Relaxed structures: amorphous SiO2/HfO2 with an oxide layer of 50% Ac and 50% Ga

Each slab has the added oxide between SiO2 below and HfO2 above. Learned potentials melted, quenched and relaxed it. DFT then relaxed only its middle, for up to 12 steps.

A slab (Ac4Ga4Hf24O108Si24), relaxed in r2SCAN:
164
Lattice="10.5 0 0 0 10.5 0 0 0 29" pbc="T T F"
O 0.8 4.905 5.131
O 2.121 7.28 5.115
O 3.674 9.359 5.421
O 4.831 1.484 5.525
O 0.813 2.128 5.477
O 10.127 7.461 5.486
O 3.021 3.514 5.592
Si 0.868 6.426 5.699
O 6.137 9.443 5.756
Si 1.425 3.586 5.88
O 0.05 10.174 5.89
Si 4.831 10.38 5.999
Si 3.241 7.932 6.087
Si 4.372 2.923 6.281
O 5.405 4.219 6.265
O 4.287 6.705 6.272
Si 9.913 8.779 6.44
O 6.742 6.724 6.508
Si 0.687 0.964 6.627
O 8.355 8.876 6.67
Si 6.857 8.357 6.752
Si 5.452 5.758 6.879
O 1.055 6.288 7.318
O 2.126 0.716 7.369
O 1.073 3.748 7.455
O 2.691 8.242 7.605
O 4.603 10.493 7.592
O 4.023 2.496 7.824
O 10.264 1.556 7.85
O 0.096 8.623 7.902
Si 3.498 0.993 8.222
Si 1.317 7.613 8.208
O 6.269 8.581 8.238
O 5.309 5.519 8.485
Si 0.381 2.865 8.61
O 9.472 3.527 9.08
Si 5.787 7.141 9.184
O 3.346 0.983 9.814
O 1.342 2.62 9.834
O 1.419 7.436 9.803
O 4.523 7.719 10.037
O 6.879 6.723 10.33
Si 8.855 3.197 10.518
O 7.241 3.245 10.609
Si 2.36 1.827 10.822
O 9.236 1.7 11.063
O 2.347 5.53 11.31
Si 1.751 7.011 11.308
O 9.461 4.308 11.459
Si 4.424 8.257 11.563
O 7.132 0.152 11.735
O 5.302 2.004 11.743
O 3.03 3.063 11.682
O 4.672 9.837 11.705
O 1.653 0.833 11.821
Si 6.25 3.318 11.877
O 5.722 4.855 11.899
Si 6.605 6.256 11.892
O 9.561 9.746 11.908
Si 8.664 0.542 12.029
O 2.888 7.957 12.06
Si 5.647 0.503 12.244
O 0.424 7.075 12.293
Si 2.553 4.397 12.475
O 5.541 7.434 12.479
O 7.922 6.126 12.801
O 1.068 4.069 13.064
Ga 10.115 8.566 13.104
Hf 9.807 5.141 13.159
O 6.863 3.11 13.406
O 8.723 1.166 13.597
O 3.42 4.915 13.729
O 5.623 0.451 13.871
Ac 0.988 1.669 13.866
O 9.249 3.599 14.322
O 3.298 1.738 14.387
Si 8.061 2.509 14.359
O 0.702 9.438 14.356
O 8.894 8.243 14.486
O 0.203 6.02 14.81
Si 4.308 0.609 14.903
Ac 2.34 7.52 15.116
O 3.902 9.543 15.065
Ac 6.165 8.454 15.539
Ac 4.682 3.965 15.609
Ga 9.362 6.789 15.682
O 7.53 2.275 15.85
Hf 9.788 9.649 15.902
O 7.863 10.129 15.967
O 4.296 6.463 16.068
O 7.661 6.462 16.14
O 0.236 0.947 16.178
O 4.9 1.297 16.251
O 10.349 7.88 16.845
Hf 7.562 1.01 17.499
O 3.383 3.173 17.535
O 2.653 8.304 17.478
O 6.04 4.711 17.723
O 5.969 10.091 17.799
O 2.283 5.718 17.926
Ga 3.909 6.887 17.92
O 5.832 7.435 17.937
O 9.394 10.243 17.913
O 9.522 5.496 17.996
O 2.372 0.439 18.088
Hf 7.401 6.115 18.088
Hf 0.446 1.177 18.191
Hf 4.246 1.306 18.233
O 9.037 2.285 18.411
Ga 0.645 6.51 18.362
O 6.197 2.092 18.522
O 0.896 2.899 19.065
Hf 2.591 4.07 19.249
O 7.88 7.728 19.322
Hf 2.458 9.197 19.287
Hf 9.604 3.972 19.387
O 0.652 7.993 19.435
Hf 5.911 8.948 19.416
Hf 5.725 3.781 19.483
Hf 9.355 9.058 19.543
O 4.05 7.918 19.578
O 4.041 2.624 19.816
O 7.665 4.813 19.803
O 4.254 5.203 19.816
O 4.266 10.399 19.831
O 0.716 5.216 19.916
O 7.676 10.308 19.901
O 0.576 10.489 19.884
O 2.445 3.998 21.524
O 5.942 4 21.526
O 9.444 3.994 21.529
O 2.444 9.246 21.54
O 5.943 9.247 21.541
O 9.443 9.243 21.539
O 2.445 1.272 21.728
O 5.947 1.272 21.73
O 9.445 1.267 21.733
O 2.444 6.524 21.725
O 5.95 6.524 21.73
O 9.447 6.522 21.726
Hf 0.696 0.158 22.024
Hf 4.195 0.159 22.024
Hf 7.694 0.157 22.026
Hf 0.695 5.41 22.01
Hf 4.196 5.412 22.01
Hf 7.697 5.41 22.014
Hf 2.446 2.748 23.11
Hf 5.946 2.748 23.111
Hf 9.446 2.743 23.112
Hf 2.446 7.991 23.12
Hf 5.947 7.993 23.121
Hf 9.447 7.99 23.12
O 0.696 1.6 23.542
O 4.196 1.601 23.541
O 7.696 1.599 23.546
O 0.698 4.038 23.481
O 4.192 4.04 23.481
O 7.691 4.037 23.483
O 0.695 6.844 23.541
O 4.195 6.845 23.54
O 7.701 6.844 23.544
O 0.696 9.285 23.496
O 4.194 9.285 23.496
O 7.691 9.284 23.497

A slab (Ac4Ga4Hf24O108Si24), relaxed in r2SCAN:
164
Lattice="10.5 0 0 0 10.5 0 0 0 29" pbc="T T F"
O 8.537 1.519 5.079
O 7.627 9.33 5.116
O 7.318 6.586 5.181
O 9.685 7.836 5.311
O 0.241 3.421 5.422
O 8.149 4.062 5.354
O 1.026 5.926 5.585
Si 9.214 2.897 5.738
O 5.529 4.662 5.726
Si 8.112 7.9 5.746
Si 7.677 0.293 5.81
Si 7.079 5.138 5.916
O 2.837 4.144 5.973
O 6.146 0.677 6.243
Si 1.261 4.443 6.223
Si 0.442 7.311 6.164
O 1.574 8.473 6.43
Si 4.309 4.074 6.652
O 4.557 2.524 6.964
O 8.451 0.153 7.228
O 9.367 2.627 7.336
O 7.882 7.853 7.367
O 7.405 5.312 7.508
Si 5.653 1.527 7.563
O 10.353 6.924 7.615
O 3.285 7.091 7.728
O 0.984 4.418 7.843
Si 2.449 8.462 7.813
Si 8.473 1.536 8.096
O 4.376 4.827 8.086
O 7.002 2.208 8.166
O 3.362 9.729 8.161
Si 7.291 6.694 8.356
O 5.745 7.101 8.504
Si 4.351 6.326 8.662
O 5.103 0.805 8.897
Si 0.115 7.503 9.098
O 1.483 8.367 9.107
Si 3.701 0.204 9.381
O 9.322 0.999 9.374
Si 0.397 4.559 9.367
O 9.444 8.575 9.395
O 2.589 1.366 9.587
O 9.549 3.885 9.84
O 0.359 6.133 9.928
O 7.872 6.55 9.884
Si 9.215 10.022 10.103
O 1.61 3.841 10.238
O 3.908 6.29 10.224
Si 2.224 2.459 10.72
O 3.859 9.869 10.76
O 7.795 10.121 10.79
O 0.071 9.983 11.02
O 3.579 2.793 11.543
Si 7.626 6.733 11.488
Si 4.447 6.508 11.73
O 6.018 6.842 11.702
O 1.128 1.76 11.753
Si 0.696 0.254 12.249
Ac 9.311 3.299 12.17
Si 3.549 9.419 12.279
O 8.29 5.576 12.448
O 3.686 7.803 12.396
O 8.209 7.981 12.394
O 4.268 5.163 12.627
O 2.055 9.963 12.766
Si 3.625 3.691 12.907
Ac 7.211 10.416 12.992
O 7.457 2.317 13.212
O 4.545 10.227 13.279
O 10.104 0.326 13.42
O 2.101 3.912 13.395
O 4.399 2.758 13.991
Hf 8.59 6.971 14.153
O 10.239 3.523 14.433
Si 1.291 3.386 14.737
Hf 3.552 0.882 14.76
O 10.44 6.977 14.862
O 1.764 1.788 14.966
O 8.313 8.816 15.032
O 7.19 6.026 15.167
O 6.793 0.669 15.327
Ac 6.551 3.075 15.361
Ac 0.304 9.818 15.528
O 2.819 9.623 15.592
O 1.873 4.339 15.937
O 4.487 1.34 16.324
O 5.685 8.546 16.256
O 4.929 4.758 16.434
Hf 7.353 9.872 16.543
Ga 0.118 6.333 16.572
Hf 5.891 6.524 16.628
Ga 3.888 8.797 16.887
O 9.08 0.479 17.052
O 9.4 5.158 17.149
O 3.878 6.951 17.209
O 10.134 8.017 17.305
Hf 3.148 4.868 17.352
O 1.428 6.097 17.896
O 6.109 2.631 18.078
O 3.274 2.973 18.137
O 6.128 10.364 18.109
O 3.424 10.002 18.237
Hf 4.518 1.346 18.339
O 0.622 2.841 18.326
O 6.872 6.456 18.279
Ga 10.039 4.402 18.613
O 0.452 9.974 18.638
Hf 9.722 1.363 18.793
Si 9.975 8.623 18.781
O 8.425 9.002 18.995
O 8.708 3.237 19.071
O 2.989 4.9 19.614
Hf 6.926 2.861 19.821
Hf 2.006 2.998 19.811
Hf 1.81 6.488 19.872
Hf 6.874 9.932 19.876
Hf 2.133 10.044 19.865
O 8.17 1.032 19.981
O 3.103 1.299 20.005
Ga 6.38 6.429 19.999
O 0.081 7.845 20.079
O 2.756 8.178 20.082
O 5.651 1.187 20.295
O 0.42 4.748 20.256
O 5.945 4.666 20.326
O 5.835 8.166 20.337
O 0.554 1.249 20.37
O 1.609 2.924 21.981
O 6.857 2.928 21.96
O 1.608 6.428 21.984
O 6.855 6.433 21.963
O 1.609 9.93 21.982
O 6.854 9.939 21.959
O 4.327 2.931 22.164
O 9.582 2.925 22.168
O 4.325 6.432 22.161
O 9.582 6.429 22.171
O 4.325 9.932 22.162
O 9.581 9.928 22.166
Hf 5.444 1.182 22.443
Hf 5.443 4.682 22.444
Hf 5.442 8.183 22.442
Hf 0.199 1.177 22.463
Hf 0.197 4.677 22.466
Hf 0.198 8.18 22.465
Hf 8.105 2.926 23.549
Hf 8.105 9.93 23.548
Hf 2.864 2.928 23.563
Hf 2.864 6.429 23.563
Hf 8.105 6.43 23.55
Hf 2.864 9.929 23.564
O 1.568 1.181 23.94
O 6.812 1.186 23.92
O 1.567 4.679 23.94
O 6.811 4.684 23.917
O 1.568 8.181 23.94
O 6.812 8.189 23.913
O 4.013 1.178 23.98
O 9.255 1.176 23.982
O 4.011 4.681 23.978
O 9.251 4.676 23.981
O 4.012 8.179 23.98
O 9.252 8.18 23.983

A slab (Ac4Ga4Hf24O108Si24), relaxed in r2SCAN:
164
Lattice="10.5 0 0 0 10.5 0 0 0 29" pbc="T T F"
O 0.289 7.352 5.134
O 8.168 8.371 5.133
O 7.539 0.433 5.293
O 8.546 5.795 5.342
O 2.95 8.216 5.339
O 5.524 9.154 5.264
O 7.878 3.098 5.668
Si 9.219 7.242 5.667
Si 7.068 9.426 5.735
O 3.415 0.221 5.995
O 10.325 4.081 6.04
Si 4.06 9.236 5.994
O 9.895 1.526 6.062
Si 1.636 7.568 6.061
Si 8.265 1.59 6.17
O 1.94 2.366 6.188
Si 8.732 4.411 6.161
Si 0.412 2.685 6.604
O 2.099 6.208 6.834
Si 2.875 1.327 7.039
O 9.375 7.399 7.285
O 1.203 8.597 7.251
O 7.112 9.356 7.367
O 4.313 8.902 7.545
O 7.849 1.303 7.749
O 4.19 2.051 7.685
O 8.316 4.594 7.705
O 6.347 6.779 7.91
Si 10.303 8.498 8.048
O 9.588 9.929 7.998
O 1.874 0.763 8.229
O 0.317 2.795 8.233
O 5.764 4.244 8.234
O 3.12 4.274 8.259
Si 2.657 5.803 8.308
Si 8.041 10.284 8.334
Si 6.971 5.306 8.412
Si 5.115 7.764 8.473
Si 4.426 3.384 8.587
O 3.954 6.67 8.764
Si 0.943 1.651 9.2
O 1.412 5.887 9.339
O 0.048 8.146 9.584
O 7.397 5.542 9.941
O 5.56 8.513 9.867
O 7.651 10.078 9.865
O 4.441 2.865 10.111
O 0.015 0.704 10.215
Si 0.585 6.83 10.345
O 1.917 2.025 10.47
Si 6.768 9.102 10.811
O 9.77 6.148 10.951
Si 8.161 6.239 11.177
O 7.617 7.804 11.313
Si 1.208 0.821 11.364
O 1.641 7.274 11.476
O 2.053 9.931 11.522
Si 4.5 3.184 11.699
O 4.651 4.807 11.697
O 6.351 10.069 12.107
O 5.818 2.313 12.156
Si 2.277 8.523 12.302
O 7.876 5.4 12.5
O 3.869 8.035 12.474
Ga 4.195 6.248 12.585
O 3.207 2.834 12.658
Si 6.684 1.123 12.843
O 0.897 1.423 12.831
O 8.244 1.276 13.097
Si 2.192 2.074 13.706
O 1.578 8.527 13.75
O 5.574 6.093 14.025
O 3.162 5.732 14.141
Ga 7.479 6.015 14.113
O 3.018 0.782 14.201
O 6.017 0.937 14.344
O 7.792 7.788 14.434
Ac 5.812 9.049 14.719
O 1.379 2.831 14.881
O 4.811 3.61 14.981
Si 4.53 5.188 14.974
Ga 2.304 7.294 14.958
Ac 9.487 1.425 15.172
O 3.537 8.489 15.585
Ga 2.752 10.185 15.592
O 8.195 5.403 15.667
O 0.918 6.57 15.792
O 7.557 2.695 15.904
Hf 5.682 2.137 16.045
Ac 9.39 7.69 16.215
O 7.933 9.943 16.335
O 4.472 0.308 16.395
O 4.49 5.801 16.408
O 1.077 10.117 16.37
Ac 1.201 4.413 16.943
Hf 7.956 4.301 17.349
O 9.649 3.06 17.393
O 5.971 3.553 17.676
O 3.27 3.487 17.823
O 9.511 5.789 17.946
O 6.234 1.125 18.011
O 6.491 5.967 18.149
O 9.715 0.523 18.192
O 2.662 1.032 18.197
O 2.719 6.03 18.185
Hf 4.544 5.045 18.304
Hf 7.785 10.21 18.308
Hf 1.13 10.197 18.425
Hf 4.44 10.425 18.386
O 5.944 9.086 18.694
O 8.36 8.327 18.818
O 3.011 9.094 18.827
O 0.625 8.279 18.861
Hf 9.767 2.256 19.419
O 0.968 3.343 19.376
O 8.033 3.446 19.376
Hf 2.795 2.523 19.57
Hf 6.263 2.48 19.631
Hf 9.743 6.912 19.58
Hf 2.519 7.302 19.581
Hf 6.474 7.309 19.552
O 4.605 3.669 19.951
O 4.538 6.531 19.954
O 0.93 0.871 20.11
O 7.902 0.94 20.051
O 4.547 1.051 20.059
O 0.981 6.117 20.194
O 7.992 6.186 20.233
O 2.74 7.42 21.747
O 6.247 7.418 21.748
O 9.749 7.417 21.748
O 2.748 2.172 21.752
O 6.244 2.169 21.751
O 9.747 2.167 21.751
O 2.746 4.894 21.942
O 6.247 4.892 21.942
O 9.747 4.889 21.938
O 2.747 10.146 21.943
O 6.247 10.142 21.94
O 9.747 10.142 21.939
Hf 0.998 0.762 22.234
Hf 4.497 0.763 22.235
Hf 7.997 0.76 22.233
Hf 0.996 6.012 22.23
Hf 4.496 6.01 22.23
Hf 7.998 6.009 22.231
Hf 2.746 3.427 23.335
Hf 6.246 3.425 23.334
Hf 9.747 3.425 23.333
Hf 2.745 8.674 23.331
Hf 6.246 8.675 23.33
Hf 9.747 8.674 23.331
O 0.997 2.134 23.706
O 4.497 2.135 23.707
O 7.996 2.133 23.702
O 0.996 7.383 23.704
O 4.492 7.385 23.698
O 7.998 7.383 23.701
O 0.994 4.576 23.76
O 4.496 4.576 23.76
O 7.998 4.575 23.761
O 0.995 9.825 23.76
O 4.497 9.825 23.76
O 7.996 9.824 23.759

A slab (Ac4Ga4Hf24O108Si24), relaxed in r2SCAN:
164
Lattice="10.5 0 0 0 10.5 0 0 0 29" pbc="T T F"
O 8.62 4.161 5.095
O 5.714 4.137 5.287
O 0.747 5.16 5.253
O 2.702 7.331 5.38
O 5.277 7.773 5.566
O 3.892 2.138 5.715
O 7.341 6.293 5.704
Si 7.195 4.681 5.765
Si 10.064 4.243 5.914
O 3.81 9.864 5.892
O 3.202 4.806 6.003
Si 2.022 5.938 5.97
Si 4.367 3.67 6.137
Si 3.845 8.242 6.134
O 0.061 2.708 6.263
Si 6.628 7.547 6.42
O 7.486 8.92 6.353
O 9.301 0.423 6.533
Si 3.911 0.792 6.673
Si 8.727 9.537 7.184
O 7.202 4.192 7.303
O 9.757 8.275 7.266
Si 9.943 1.676 7.388
O 9.688 4.899 7.366
O 1.394 6.51 7.352
O 2.667 0.768 7.683
O 5.21 1.019 7.669
O 4.679 3.568 7.727
O 3.847 7.892 7.738
O 6.277 7.185 7.987
Si 0.535 7.675 8.073
Si 8.517 4.153 8.223
O 8.979 2.593 8.339
O 1.433 8.998 8.316
O 0.371 0.977 8.519
O 8.257 10.079 8.634
Si 1.675 0.043 8.72
Si 5.148 2.332 8.655
Si 4.896 7.31 8.845
O 10.329 7.231 9.447
O 8.271 5.073 9.481
O 4.179 6.055 9.572
O 6.478 2.549 9.696
O 4.018 2.222 9.862
O 5.141 8.392 9.961
Si 8.195 10.311 10.196
O 2.097 10.448 10.276
O 8.658 1.306 10.551
O 1.654 6.009 10.597
O 6.652 10.312 10.628
Si 3.227 5.841 10.886
Si 0.306 6.806 10.918
Si 7.435 2.264 11.034
Si 8.287 5.161 11.072
O 8.946 9.203 11.08
Si 5.635 9.241 11.212
Si 3.655 2.744 11.378
O 3.403 4.335 11.355
O 8.248 3.614 11.541
O 6.934 5.893 11.529
O 9.655 5.865 11.577
Si 1.802 0.477 11.787
O 2.246 2.022 11.842
O 4.395 9.995 11.835
O 0.553 8.1 11.892
O 0.173 0.39 12.008
O 3.559 6.895 12.076
Si 10.056 9.36 12.257
O 6.208 8.239 12.357
O 7.176 1.662 12.539
O 4.704 2.547 12.541
Ga 3.405 8.679 12.616
Si 6.502 6.734 12.858
O 2.197 10.003 13.036
O 9.501 9.408 13.743
Ga 5.816 1.95 13.795
Ac 9.432 2.183 13.847
O 5.494 5.801 13.785
O 7.776 6.801 13.842
O 1.584 5.952 13.958
O 4.01 8.171 14.24
O 8.976 4.514 14.306
Hf 3.419 6.254 14.547
Ga 7.204 5.03 14.812
Ga 0.142 5.194 14.766
O 5.68 0.545 14.942
O 6.723 3.189 14.972
O 0.736 3.479 15.202
O 3.015 1.693 15.541
Ac 8.608 8.226 15.549
Ac 3.433 9.924 15.774
O 9.313 1.143 15.997
O 3.372 4.808 16.032
O 10.136 6.371 16.16
O 6.976 6.243 16.262
O 2.896 7.311 16.267
Hf 2.27 3.158 16.422
Ac 6.768 1.315 16.918
O 8.409 9.812 17.615
O 1.207 9.862 17.582
O 5.004 10.231 17.636
Hf 10.14 0.697 17.722
O 1.406 4.787 17.825
O 8.375 4.671 17.937
Hf 2.955 6.248 17.855
O 0.949 2.229 18.019
Hf 10.123 5.863 18.079
O 4.888 5.5 18.184
Hf 6.839 6.161 18.205
O 3.346 2.958 18.475
O 8.721 7.212 18.623
O 8.881 1.791 18.85
O 1.059 7.121 18.771
O 6.33 2.739 18.893
O 3.429 7.954 18.901
O 6.363 7.942 18.984
Hf 1.561 8.992 19.332
Hf 4.86 9.341 19.344
Hf 1.536 3.548 19.435
Hf 4.81 3.91 19.424
Hf 8.182 9.031 19.412
Hf 8.187 3.457 19.497
O 10.164 4.547 19.846
O 10.132 9.899 19.797
O 2.999 4.948 19.987
O 6.684 4.999 19.984
O 3.078 10.248 19.982
O 6.658 10.262 19.985
O 1.36 3.69 21.579
O 4.859 3.696 21.577
O 8.367 3.69 21.579
O 1.364 8.94 21.587
O 4.863 8.944 21.585
O 8.372 8.939 21.588
O 1.359 0.968 21.782
O 4.861 0.97 21.776
O 8.364 0.966 21.781
O 1.362 6.218 21.78
O 4.863 6.222 21.772
O 8.364 6.219 21.777
Hf 3.113 5.108 22.061
Hf 6.612 5.109 22.06
Hf 10.113 5.105 22.065
Hf 3.11 10.356 22.069
Hf 6.611 10.357 22.069
Hf 10.113 10.354 22.073
Hf 1.36 2.445 23.167
Hf 4.86 2.446 23.161
Hf 8.361 2.443 23.165
Hf 1.363 7.691 23.171
Hf 4.865 7.692 23.167
Hf 8.366 7.69 23.17
O 3.11 3.74 23.535
O 6.609 3.739 23.531
O 10.111 3.739 23.541
O 3.112 8.988 23.543
O 6.614 8.988 23.541
O 10.116 8.986 23.55
O 3.111 1.3 23.591
O 6.609 1.299 23.589
O 10.11 1.297 23.595
O 3.116 6.545 23.589
O 6.613 6.546 23.588
O 10.112 6.544 23.593

A slab (Ac4Ga4Hf24O108Si24), relaxed in r2SCAN:
164
Lattice="10.5 0 0 0 10.5 0 0 0 29" pbc="T T F"
O 6.755 5.609 5.237
O 3.919 6.022 5.227
O 9.316 6.219 5.245
O 10.026 8.776 5.243
O 8.464 3.611 5.411
O 1.366 6.71 5.41
O 8.96 0.891 5.626
Si 8.218 5.173 5.81
Si 10.4 7.28 5.811
O 2.693 2.35 5.924
Si 5.292 5.45 5.91
O 5.055 3.831 5.978
O 0.951 0.298 6.091
Si 9.948 10.167 6.094
Si 8.991 2.382 6.33
Si 2.692 6.386 6.261
O 4.995 1.237 6.618
Si 4.161 2.634 6.596
O 0.071 2.704 6.603
Si 1.38 1.749 6.689
O 3.12 7.67 7.155
O 5.299 9.043 7.23
O 5.401 6.365 7.277
O 2.547 5.173 7.355
O 8.339 5.241 7.429
O 10.437 7.407 7.442
O 9.418 9.768 7.592
Si 5.199 0.071 7.745
O 8.08 2.36 7.684
Si 4.609 7.704 7.813
O 3.86 3.095 8.118
O 1.715 1.569 8.253
Si 9.597 8.398 8.442
O 6.625 0.3 8.452
O 3.906 0.121 8.723
Si 3.162 4.442 8.682
O 8.208 7.57 8.711
Si 8.342 5.941 8.87
Si 7.51 1.606 8.986
Si 2.57 0.76 9.361
O 4.586 7.916 9.425
O 4.025 5.494 9.534
O 6.418 2.683 9.601
O 6.958 5.352 9.551
O 2.047 3.993 9.768
O 9.527 5.639 9.948
O 10.271 8.571 9.889
O 1.839 9.995 9.965
O 2.076 7.355 10.06
O 8.264 0.978 10.23
Si 3.607 6.887 10.242
O 3.118 1.722 10.546
Si 6.711 4.042 10.481
Si 1.227 8.648 10.601
Si 2.027 2.907 10.987
O 0.632 2.201 11.123
Ac 5.926 0.088 11.224
O 8.204 3.845 11.184
Si 9.084 5.24 11.493
O 5.677 4.139 11.686
O 3.926 6.94 11.784
O 8.171 6.429 12.117
O 7.043 8.849 12.117
O 1.239 8.768 12.187
O 2.64 3.521 12.353
Ac 9.328 1.774 12.491
O 10.186 4.748 12.527
O 6.846 1.526 12.682
Si 7.33 7.534 12.986
Ga 6.347 3.235 13.202
Si 4.32 6.747 13.317
O 5.899 6.875 13.418
Si 3.416 3.705 13.72
O 3.816 5.316 13.913
Ga 1.78 8.912 13.925
O 7.776 3.879 14.047
O 4.774 2.93 14.075
O 3.463 7.851 14.173
Ga 9.516 4.368 14.264
O 8.065 7.896 14.384
O 2.456 0.056 14.491
O 10.228 2.713 14.599
O 0.297 8.679 14.924
O 2.593 3.574 15.112
O 10.012 5.747 15.32
Hf 9.47 7.512 15.716
O 4.708 9.761 15.753
Si 3.189 10.318 15.918
O 5.295 6.253 16.076
Ga 4.07 7.797 16.105
Hf 3.794 4.877 16.226
O 2.659 6.46 16.498
O 2.534 8.924 16.568
Ac 0.857 2.627 16.696
O 2.686 0.815 17.124
Ac 6.721 9.87 17.216
O 8.007 7.594 17.312
O 7.97 1.426 17.629
O 10.447 0.592 17.701
O 2.482 4.32 17.733
O 0.159 7.848 17.688
O 5.278 1.24 17.827
O 5.051 4.314 17.787
O 7.618 4.479 17.81
O 10.363 4.641 17.791
O 5.12 7.969 17.771
Hf 6.512 6.181 17.992
Hf 1.216 9.656 18.034
Hf 1.28 6.016 18.07
Hf 6.603 2.768 18.277
O 8.181 9.663 19.224
Hf 3.981 0.912 19.315
Hf 9.189 1.046 19.315
Hf 9.182 7.931 19.328
O 2.816 9.624 19.251
Hf 3.746 4.22 19.428
Hf 9.141 4.447 19.373
O 2.811 6.317 19.359
O 2.811 2.496 19.51
O 8.019 6.285 19.517
Hf 4.087 7.995 19.472
O 10.432 2.684 19.723
O 5.383 6.235 19.736
O 7.937 2.735 19.763
O 0.1 6.205 19.808
O 0.172 9.557 19.802
O 5.285 9.703 19.837
O 5.292 2.77 19.869
O 4.179 0.938 21.468
O 9.429 0.943 21.466
O 4.183 4.439 21.468
O 9.432 4.444 21.467
O 4.184 7.944 21.471
O 9.436 7.937 21.469
O 1.454 0.938 21.662
O 6.703 0.94 21.665
O 1.457 4.439 21.664
O 6.707 4.44 21.663
O 1.462 7.938 21.662
O 6.71 7.937 21.664
Hf 0.34 2.689 21.949
Hf 0.342 9.687 21.949
Hf 5.589 2.69 21.952
Hf 0.342 6.19 21.953
Hf 5.593 6.188 21.953
Hf 5.59 9.688 21.953
Hf 8.174 0.939 23.05
Hf 2.925 0.937 23.051
Hf 2.925 4.436 23.052
Hf 8.177 4.439 23.052
Hf 2.928 7.938 23.054
Hf 8.179 7.938 23.052
O 4.216 2.688 23.421
O 9.467 2.691 23.418
O 4.22 6.186 23.422
O 9.47 6.189 23.424
O 4.22 9.69 23.426
O 9.469 9.691 23.417
O 1.776 2.686 23.478
O 7.026 2.691 23.479
O 1.778 6.189 23.482
O 7.03 6.188 23.481
O 1.778 9.687 23.478
O 7.028 9.687 23.479

A slab (Ac4Ga4Hf24O108Si24), relaxed in r2SCAN:
164
Lattice="10.5 0 0 0 10.5 0 0 0 29" pbc="T T F"
O 10.09 9.16 5.091
O 9.346 1.275 5.175
O 10.116 6.56 5.161
O 9.196 4.045 5.307
O 2.081 8.043 5.401
Si 0.441 7.893 5.673
O 7.469 5.895 5.841
Si 9.2 10.285 5.867
Si 9.087 5.543 5.952
O 4.703 9.292 5.991
O 7.614 9.796 5.963
Si 9.341 2.633 6.096
O 4.55 5.86 6.148
O 5.853 1.203 6.157
Si 3.198 8.731 6.473
Si 6.062 10.117 6.503
O 5.995 3.833 6.618
Si 6.083 5.442 6.615
O 0.166 2.857 6.998
Si 6.465 2.39 7.101
O 8.076 2.392 7.076
O 2.293 9.936 7.067
Si 3.392 6.002 7.349
O 0.282 7.858 7.314
O 10.027 10.475 7.272
O 1.754 5.787 7.416
O 9.614 5.577 7.529
O 3.493 7.612 7.626
Si 1.002 10.329 7.967
O 6.267 6.156 8.057
Si 0.398 6.431 8.125
O 6.15 9.936 8.119
O 3.85 4.76 8.319
O 1.461 1.271 8.548
Si 0.568 2.601 8.54
O 6.029 2.026 8.618
O 0.841 9.339 9.233
Si 6.113 0.542 9.309
O 1.372 3.704 9.358
O 9.787 2.236 9.507
Si 6.656 6.072 9.636
O 0.118 6.633 9.702
Si 4.334 4.402 9.793
O 4.705 0.531 10.056
O 5.855 4.672 10.084
O 8.172 5.873 10.075
O 7.349 0.325 10.276
O 5.857 7.268 10.363
Ga 8.903 1.095 10.626
Si 1.011 9.651 10.798
O 2.307 0.154 10.881
Si 9.516 6.369 10.932
O 3.585 4.062 11.145
Si 3.855 0.017 11.295
O 10.231 0.022 11.349
Ac 0.889 2.868 11.598
O 4.327 9.026 11.649
Si 5.151 7.652 11.798
O 1.245 8.449 11.802
O 10.204 5.207 11.851
O 8.952 7.544 11.91
O 8.868 2.327 11.995
O 4.001 6.479 12.021
O 3.969 1.107 12.505
Si 3.626 5.023 12.611
O 6.22 7.731 12.959
O 2.134 4.707 13.108
O 1.392 1.076 13.403
Si 8.523 2.842 13.482
O 7.3 3.918 13.456
Ga 7.942 7.421 13.551
O 4.763 4.616 13.684
Ga 0.213 5.194 13.713
Si 2.934 0.931 13.766
Ac 0.319 9.165 13.818
O 9.924 3.515 13.992
O 9.668 6.721 14.28
O 8.033 1.609 14.41
O 3.266 9.972 14.427
Si 6.228 4.559 14.492
O 8.17 8.951 14.717
O 6.799 6.049 14.863
O 3.373 1.961 14.971
O 0.989 5.337 15.446
Hf 7.899 0.21 15.745
O 10 0.193 15.71
O 5.987 3.649 15.812
O 5.965 10.178 15.828
Hf 4.12 0.322 16.106
Ga 10.345 6.646 16.053
O 0.974 8.118 16.303
Ac 2.352 3.674 16.56
Ac 6.367 7.745 16.602
O 2.093 0.055 16.661
Si 0.563 0.455 16.831
O 8.839 7.013 17.079
O 7.828 1.68 17.441
O 0.489 1.961 17.434
O 4.348 1.772 17.497
O 7.906 9.545 17.745
Hf 5.894 3.152 17.788
O 4.316 4.444 17.836
O 4.11 9.652 17.818
O 0.254 4.509 17.889
Hf 2.243 8.606 17.903
O 7.653 4.278 17.997
O 3.416 7.04 18.092
Hf 9.295 3.081 18.23
O 0.286 10.006 18.151
Hf 9.481 8.338 18.504
O 6.079 6.75 18.838
O 0.848 7.466 18.879
Hf 7.571 0.372 19.389
Hf 4.254 0.554 19.392
O 5.995 1.74 19.367
Hf 4.204 5.701 19.355
Hf 0.462 5.625 19.536
Hf 7.518 5.596 19.537
O 9.419 1.645 19.607
O 2.523 1.767 19.571
Hf 0.868 0.807 19.686
O 9.106 6.832 19.757
O 2.306 9.689 19.84
O 2.332 4.899 19.888
O 9.327 4.288 19.982
O 5.826 4.42 19.97
O 5.881 9.797 19.973
O 9.139 9.582 20.055
O 0.571 0.347 21.62
O 4.083 0.342 21.624
O 7.583 0.346 21.622
O 0.566 5.595 21.617
O 4.082 5.592 21.619
O 7.571 5.597 21.62
O 0.572 3.071 21.81
O 4.075 3.066 21.808
O 7.572 3.07 21.812
O 0.577 8.322 21.806
O 4.08 8.319 21.812
O 7.578 8.32 21.817
Hf 2.323 4.185 22.098
Hf 5.824 4.189 22.103
Hf 9.321 4.189 22.101
Hf 2.328 9.438 22.103
Hf 5.831 9.437 22.106
Hf 9.328 9.441 22.104
Hf 0.573 1.605 23.202
Hf 4.076 1.604 23.203
Hf 7.575 1.604 23.203
Hf 0.574 6.855 23.197
Hf 4.077 6.851 23.2
Hf 7.577 6.852 23.204
O 2.325 0.313 23.57
O 5.831 0.314 23.575
O 9.328 0.313 23.577
O 2.324 2.753 23.628
O 5.821 2.755 23.632
O 9.323 2.756 23.63
O 2.324 5.562 23.562
O 5.826 5.562 23.576
O 9.322 5.563 23.572
O 2.325 8.002 23.628
O 5.825 8.004 23.634
O 9.331 8.005 23.63
